Relaxed structures: I4/mmm Ba2ZrS4(001) on Fd-3m Si(110)

5 cells of Ba2ZrS4(001) on 6 of Si(110), with [120] along [001]; the film is strained by +3.9% and −2.0% in the plane and −0.2% along its normal. The learned potential PET-MAD placed the film on the substrate, for up to three pairs of terminations. DFT then relaxed up to 6 Å on each side of the interface, with the rest of the substrate held and the rest of the film rigid, and the same atoms of each slab alone.

The interface (30 Ba, 12 H, 60 S, 144 Si and 15 Zr atoms), relaxed in r2SCAN+rVV10:
261
Lattice="0 10.862 0 -11.5209 0 0 0 0 60.48" pbc="T T F"
H -11.513 2.223 7.549
H -7.673 2.223 7.549
H -3.832 2.223 7.549
H -9.589 4.58 7.549
H -5.749 4.58 7.549
H -1.909 4.58 7.549
H -11.513 7.654 7.549
H -7.673 7.654 7.549
H -3.832 7.654 7.549
H -9.589 10.011 7.549
H -5.749 10.011 7.549
H -1.909 10.011 7.549
Si -9.593 0.02 8.765
Si -5.753 0.02 8.765
Si -1.913 0.02 8.765
Si -11.513 1.355 8.766
Si -7.672 1.355 8.766
Si -3.832 1.355 8.766
Si -9.593 5.451 8.765
Si -5.753 5.451 8.765
Si -1.913 5.451 8.765
Si -11.513 6.786 8.766
Si -7.672 6.786 8.766
Si -3.832 6.786 8.766
Si -11.515 2.723 10.666
Si -7.675 2.723 10.666
Si -3.834 2.723 10.666
Si -9.594 4.077 10.664
Si -5.754 4.077 10.664
Si -1.914 4.077 10.664
Si -11.515 8.154 10.666
Si -7.675 8.154 10.666
Si -3.834 8.154 10.666
Si -9.594 9.508 10.664
Si -5.754 9.508 10.664
Si -1.914 9.508 10.664
Si -9.599 0.004 12.579
Si -5.758 0.004 12.579
Si -1.918 0.004 12.579
Si -11.517 1.359 12.578
Si -7.677 1.359 12.578
Si -3.836 1.359 12.578
Si -9.599 5.435 12.579
Si -5.758 5.435 12.579
Si -1.918 5.435 12.579
Si -11.517 6.79 12.578
Si -7.677 6.79 12.578
Si -3.836 6.79 12.578
Si -7.681 2.716 14.493
Si -3.84 2.716 14.493
Si 0 2.716 14.493
Si -9.601 4.073 14.493
Si -5.76 4.073 14.493
Si -1.92 4.073 14.493
Si -7.681 8.146 14.493
Si -3.84 8.146 14.493
Si 0 8.146 14.493
Si -9.601 9.504 14.493
Si -5.76 9.504 14.493
Si -1.92 9.504 14.493
Si -9.601 0 16.413
Si -5.76 0 16.413
Si -1.92 0 16.413
Si -7.681 1.358 16.413
Si -3.84 1.358 16.413
Si 0 1.358 16.413
Si -9.601 5.431 16.413
Si -5.76 5.431 16.413
Si -1.92 5.431 16.413
Si -7.681 6.789 16.413
Si -3.84 6.789 16.413
Si 0 6.789 16.413
Si -7.681 2.716 18.333
Si -3.84 2.716 18.333
Si 0 2.716 18.333
Si -9.601 4.073 18.333
Si -5.76 4.073 18.333
Si -1.92 4.073 18.333
Si -7.681 8.146 18.333
Si -3.84 8.146 18.333
Si 0 8.146 18.333
Si -9.601 9.504 18.333
Si -5.76 9.504 18.333
Si -1.92 9.504 18.333
Si -9.601 0 20.253
Si -5.76 0 20.253
Si -1.92 0 20.253
Si -7.681 1.358 20.253
Si -3.84 1.358 20.253
Si 0 1.358 20.253
Si -9.601 5.431 20.253
Si -5.76 5.431 20.253
Si -1.92 5.431 20.253
Si -7.681 6.789 20.253
Si -3.84 6.789 20.253
Si 0 6.789 20.253
Si -7.681 2.716 22.173
Si -3.84 2.716 22.173
Si 0 2.716 22.173
Si -9.601 4.073 22.173
Si -5.76 4.073 22.173
Si -1.92 4.073 22.173
Si -7.681 8.146 22.173
Si -3.84 8.146 22.173
Si 0 8.146 22.173
Si -9.601 9.504 22.173
Si -5.76 9.504 22.173
Si -1.92 9.504 22.173
Si -9.601 0 24.093
Si -5.76 0 24.093
Si -1.92 0 24.093
Si -7.681 1.358 24.093
Si -3.84 1.358 24.093
Si 0 1.358 24.093
Si -9.601 5.431 24.093
Si -5.76 5.431 24.093
Si -1.92 5.431 24.093
Si -7.681 6.789 24.093
Si -3.84 6.789 24.093
Si 0 6.789 24.093
Si -7.673 2.73 25.997
Si -3.831 2.73 26.026
Si -0.015 2.719 26.043
Si -5.761 4.078 26.004
Si -1.91 4.112 26.035
Si -7.719 8.141 25.998
Si -3.839 8.15 26.016
Si -9.624 9.5 25.983
Si -5.772 9.47 26.018
Si -1.89 9.466 25.979
Si -9.611 4.077 26.063
Si -11.497 8.099 26.075
Si -9.574 0.059 27.816
Si -3.812 1.248 27.879
Si -7.64 1.348 27.875
Si -5.802 5.486 27.894
Si -7.747 6.761 27.92
Si -3.855 6.776 27.918
Si -5.758 10.823 27.937
Si -1.884 10.814 27.881
Si -0.001 1.367 27.989
Si -1.899 5.491 27.954
Si -9.629 5.334 28.095
Si -11.476 6.809 28.103
Si -3.826 2.992 29.349
Si -7.772 8.493 29.433
Si -5.923 3.828 29.467
Si -1.952 9.409 29.692
Si -2.002 4.257 29.907
Si -3.859 8.033 29.896
Si -11.385 8.43 29.892
Si -5.731 9.497 29.928
Si -9.544 9.862 29.887
Si -7.651 2.34 29.971
Si -0.223 2.725 29.952
Si -9.494 3.79 29.981
S -3.971 6.815 31.699
S -0.9 1.685 31.789
S -8.917 4.685 31.919
S -5.735 10.544 31.853
S -10.962 8.048 32.051
Ba -9.485 0.981 32.495
Ba -4.989 2.943 32.507
Ba -7.232 7.411 32.504
Ba -0.391 5.195 32.559
Ba -2.589 9.598 32.729
S -2.699 4.129 34.38
S -7.244 1.988 34.472
S -6.1 5.217 34.499
S -8.409 9.59 34.524
S -3.782 0.906 34.633
S -0.315 10.678 34.63
Zr -1.45 1.99 34.747
S -10.713 3.091 34.719
Zr -8.438 4.174 34.736
S -9.521 6.351 34.745
S -1.526 7.366 34.735
Zr -10.733 8.47 34.695
S -4.975 8.479 34.696
Zr -6.107 10.645 34.733
Zr -3.803 6.335 34.762
Ba -9.563 0.892 36.846
Ba -4.955 3.064 36.846
Ba -0.346 5.236 36.846
Ba -7.259 7.409 36.846
Ba -2.65 9.581 36.846
S -1.502 1.976 37.196
S -8.414 4.149 37.196
S -3.806 6.321 37.196
S -10.718 8.493 37.196
S -6.11 10.666 37.196
S -9.563 0.887 39.915
S -4.955 3.059 39.915
S -0.346 5.231 39.915
S -7.259 7.404 39.915
S -2.651 9.576 39.915
Ba -1.499 1.977 40.265
Ba -8.412 4.149 40.265
Ba -3.803 6.322 40.265
Ba -10.716 8.494 40.265
Ba -6.108 10.666 40.265
Zr -9.562 0.892 42.487
S -3.803 0.891 42.486
S -7.261 1.98 42.487
S -10.715 3.063 42.486
Zr -4.954 3.064 42.487
S -2.653 4.152 42.487
S -6.107 5.236 42.486
Zr -0.345 5.237 42.487
S -9.566 6.325 42.487
Zr -7.258 7.409 42.487
S -1.498 7.408 42.486
S -4.957 8.497 42.487
S -8.411 9.581 42.486
Zr -2.65 9.582 42.487
S -0.349 10.669 42.487
Ba -1.498 1.978 44.71
Ba -8.411 4.15 44.71
Ba -3.803 6.323 44.71
Ba -10.715 8.495 44.71
Ba -6.107 10.667 44.71
S -9.566 0.89 45.06
S -4.958 3.062 45.06
S -0.349 5.235 45.06
S -7.262 7.407 45.06
S -2.654 9.58 45.06
S -1.499 1.973 47.779
S -8.411 4.145 47.779
S -3.803 6.318 47.779
S -10.715 8.49 47.779
S -6.107 10.662 47.779
Ba -9.564 0.891 48.128
Ba -4.955 3.063 48.128
Ba -0.347 5.235 48.128
Ba -7.26 7.408 48.128
Ba -2.651 9.58 48.128
S -7.263 1.969 50.34
S -2.655 4.141 50.34
S -9.567 6.314 50.34
S -4.959 8.486 50.34
S -0.35 10.659 50.34
S -3.801 0.888 50.355
Zr -1.485 1.977 50.385
S -10.714 3.06 50.355
Zr -8.398 4.15 50.385
S -6.105 5.233 50.355
Zr -3.789 6.322 50.385
S -1.497 7.405 50.355
Zr -10.702 8.494 50.385
S -8.409 9.577 50.355
Zr -6.093 10.667 50.385
Ba -9.556 0.888 52.467
Ba -4.947 3.06 52.467
Ba -0.339 5.232 52.467
Ba -7.251 7.405 52.467
Ba -2.643 9.577 52.467
S -1.505 1.97 52.913
S -8.417 4.142 52.913
S -3.809 6.315 52.913
S -10.722 8.487 52.913
S -6.113 10.66 52.913

The strained slab of I4/mmm Ba2ZrS4(001) alone (30 Ba, 60 S and 15 Zr atoms), relaxed in r2SCAN+rVV10:
105
Lattice="0 10.862 0 -11.5209 0 0 0 0 34.56" pbc="T T F"
S -1.368 1.903 6.856
S -8.414 4.111 6.856
S -3.929 6.346 6.858
S -10.824 8.501 6.858
S -6.066 10.625 6.854
Ba -9.633 0.882 7.299
Ba -5.021 3.053 7.299
Ba -0.265 5.208 7.299
Ba -7.146 7.386 7.298
Ba -2.614 9.558 7.298
S -3.801 0.889 9.391
S -7.267 1.951 9.422
Zr -1.492 1.958 9.385
S -10.714 3.057 9.443
Zr -8.404 4.132 9.397
S -2.653 4.129 9.352
S -6.104 5.209 9.439
S -9.546 6.314 9.399
Zr -3.792 6.308 9.389
S -1.493 7.369 9.409
Zr -10.707 8.482 9.382
S -8.409 9.56 9.379
Zr -6.098 10.648 9.377
S -4.942 8.482 9.475
S -0.35 10.645 9.487
Ba -9.562 0.874 11.639
Ba -4.953 3.046 11.639
Ba -0.345 5.218 11.639
Ba -7.257 7.391 11.639
Ba -2.649 9.563 11.639
S -1.5 1.958 11.989
S -8.413 4.131 11.989
S -3.804 6.303 11.989
S -10.717 8.475 11.989
S -6.109 10.648 11.989
S -9.562 0.869 14.708
S -4.954 3.041 14.708
S -0.345 5.213 14.708
S -7.258 7.386 14.708
S -2.649 9.558 14.708
Ba -1.498 1.959 15.057
Ba -8.411 4.131 15.057
Ba -3.802 6.304 15.057
Ba -10.715 8.476 15.057
Ba -6.106 10.649 15.057
Zr -9.561 0.874 17.28
S -3.801 0.873 17.278
S -7.26 1.962 17.28
S -10.714 3.046 17.278
Zr -4.952 3.046 17.28
S -2.652 4.134 17.28
S -6.106 5.218 17.278
Zr -0.344 5.219 17.28
S -9.564 6.307 17.28
Zr -7.257 7.391 17.28
S -1.497 7.39 17.278
S -4.956 8.479 17.28
S -8.41 9.563 17.278
Zr -2.648 9.564 17.28
S -0.348 10.652 17.28
Ba -1.497 1.96 19.503
Ba -8.409 4.132 19.503
Ba -3.801 6.305 19.503
Ba -10.714 8.477 19.503
Ba -6.105 10.649 19.503
S -9.565 0.872 19.852
S -4.957 3.044 19.852
S -0.348 5.217 19.852
S -7.261 7.389 19.852
S -2.652 9.562 19.852
S -1.497 1.955 22.571
S -8.41 4.127 22.571
S -3.801 6.3 22.571
S -10.714 8.472 22.571
S -6.106 10.644 22.571
Ba -9.562 0.873 22.921
Ba -4.954 3.045 22.921
Ba -0.346 5.218 22.921
Ba -7.258 7.39 22.921
Ba -2.65 9.562 22.921
S -3.8 0.87 25.148
S -7.262 1.951 25.132
S -10.712 3.042 25.148
S -2.653 4.123 25.132
S -6.104 5.215 25.148
S -9.566 6.296 25.132
S -1.496 7.387 25.148
S -4.957 8.468 25.132
S -8.408 9.559 25.148
S -0.349 10.64 25.132
Zr -1.484 1.959 25.178
Zr -8.396 4.132 25.178
Zr -3.788 6.304 25.178
Zr -10.701 8.476 25.178
Zr -6.092 10.649 25.178
Ba -9.554 0.87 27.26
Ba -4.946 3.042 27.26
Ba -0.337 5.214 27.26
Ba -7.25 7.387 27.26
Ba -2.642 9.559 27.26
S -1.504 1.952 27.706
S -8.416 4.124 27.706
S -3.808 6.297 27.706
S -10.72 8.469 27.706
S -6.112 10.642 27.706
